Relaxed crystal structures

LiMg2In2 (I4/mmm), relaxed in r2SCAN:
{"group": "I4/mmm", "cell": {"a": 3.16, "c": 21.724}, "sites": [["Li", "2a", 0, 0, 0], ["Mg", "4e", 0, 0, 0.1967], ["In", "4e", 0, 0, 0.405]]}

Li2MgIn2 (R-3m), relaxed in r2SCAN:
{"group": "R-3m", "cell": {"a": 4.796, "c": 14.905}, "sites": [["Mg", "3a", 0, 0, 0], ["Li", "6c", 0, 0, 0.4042], ["In", "6c", 0, 0, 0.2128]]}

LiMg2In2 (Immm), relaxed in r2SCAN:
{"group": "Immm", "cell": {"a": 3.201, "b": 4.385, "c": 15.367}, "sites": [["Li", "2a", 0, 0, 0], ["Mg", "4i", 0, 0, 0.1955], ["In", "4i", 0, 0, 0.3997]]}

LiHg2In2 (Immm), relaxed in r2SCAN:
{"group": "Immm", "cell": {"a": 3.384, "b": 3.679, "c": 18.18}, "sites": [["Li", "2a", 0, 0, 0], ["In", "4i", 0, 0, 0.1924], ["Hg", "4i", 0, 0, 0.4159]]}

LiHg2In2 (I4/mmm), no spin, relaxed in r2SCAN:
{"group": "I4/mmm", "cell": {"a": 4.03, "c": 14.353}, "sites": [["Li", "2a", 0, 0, 0], ["Hg", "4e", 0, 0, 0.186], ["In", "4e", 0, 0, 0.3939]]}

LiMg2In2 (R-3m), no spin, relaxed in r2SCAN:
{"group": "R-3m", "cell": {"a": 5.047, "c": 15.069}, "sites": [["Li", "3a", 0, 0, 0], ["Mg", "6c", 0, 0, 0.3981], ["In", "6c", 0, 0, 0.202]]}

LiMg2In2 (C2/m), relaxed in r2SCAN:
{"group": "C2/m", "cell": {"a": 9.712, "b": 4.391, "c": 7.18, "beta": 134.72}, "sites": [["Li", "2a", 0, 0, 0], ["In", "4i", 0.4069, 0, 0.203], ["Mg", "4i", 0.2059, 0, 0.6154]]}

LiMg2In2 (Cmmm), no spin, relaxed in r2SCAN:
{"group": "Cmmm", "cell": {"a": 4.477, "b": 21.485, "c": 4.474}, "sites": [["Mg", "2a", 0, 0, 0], ["Mg", "2c", 0.5, 0, 0.5], ["In", "4j", 0, 0.1027, 0.5], ["Mg", "4i", 0, 0.3976, 0], ["In", "4i", 0, 0.2021, 0], ["Li", "4j", 0, 0.3001, 0.5]]}

LiMg2In2 (Cmmm), relaxed in r2SCAN:
{"group": "Cmmm", "cell": {"a": 4.421, "b": 21.846, "c": 4.461}, "sites": [["Mg", "2a", 0, 0, 0], ["Mg", "2c", 0.5, 0, 0.5], ["Mg", "4j", 0, 0.1052, 0.5], ["In", "4i", 0, 0.4007, 0], ["In", "4i", 0, 0.2007, 0], ["Li", "4j", 0, 0.2969, 0.5]]}

LiMg2In2 (Cmcm), no spin, relaxed in r2SCAN:
{"group": "Cmcm", "cell": {"a": 3.316, "b": 26.117, "c": 4.97}, "sites": [["Li", "4c", 0, 0.9363, 0.25], ["In", "4c", 0, 0.5338, 0.25], ["Mg", "4c", 0, 0.1323, 0.25], ["Mg", "4c", 0, 0.7351, 0.25], ["In", "4c", 0, 0.3349, 0.25]]}

LiMg2In2 (Cmcm), no spin, relaxed in r2SCAN:
{"group": "Cmcm", "cell": {"a": 15.96, "b": 5.326, "c": 5.088}, "sites": [["Li", "4c", 0, 0.3221, 0.25], ["Mg", "8g", 0.1964, 0.3211, 0.25], ["In", "8g", 0.3996, 0.3167, 0.25]]}

LiMg2In2 (Cmcm), relaxed in PBEsol:
{"group": "Cmcm", "cell": {"a": 3.298, "b": 25.905, "c": 4.966}, "sites": [["Li", "4c", 0, 0.9366, 0.25], ["In", "4c", 0, 0.5339, 0.25], ["Mg", "4c", 0, 0.1323, 0.25], ["Mg", "4c", 0, 0.7352, 0.25], ["In", "4c", 0, 0.3357, 0.25]]}

LiMg2In2 (Cmcm), relaxed in PBEsol:
{"group": "Cmcm", "cell": {"a": 15.831, "b": 5.3, "c": 5.083}, "sites": [["Li", "4c", 0, 0.3208, 0.25], ["Mg", "8g", 0.1964, 0.3203, 0.25], ["In", "8g", 0.4002, 0.316, 0.25]]}

LiMg2In2 (Cmcm), relaxed in r2SCAN:
{"group": "Cmcm", "cell": {"a": 3.316, "b": 26.117, "c": 4.97}, "sites": [["Li", "4c", 0, 0.9363, 0.25], ["In", "4c", 0, 0.5338, 0.25], ["Mg", "4c", 0, 0.1323, 0.25], ["Mg", "4c", 0, 0.7351, 0.25], ["In", "4c", 0, 0.3349, 0.25]]}
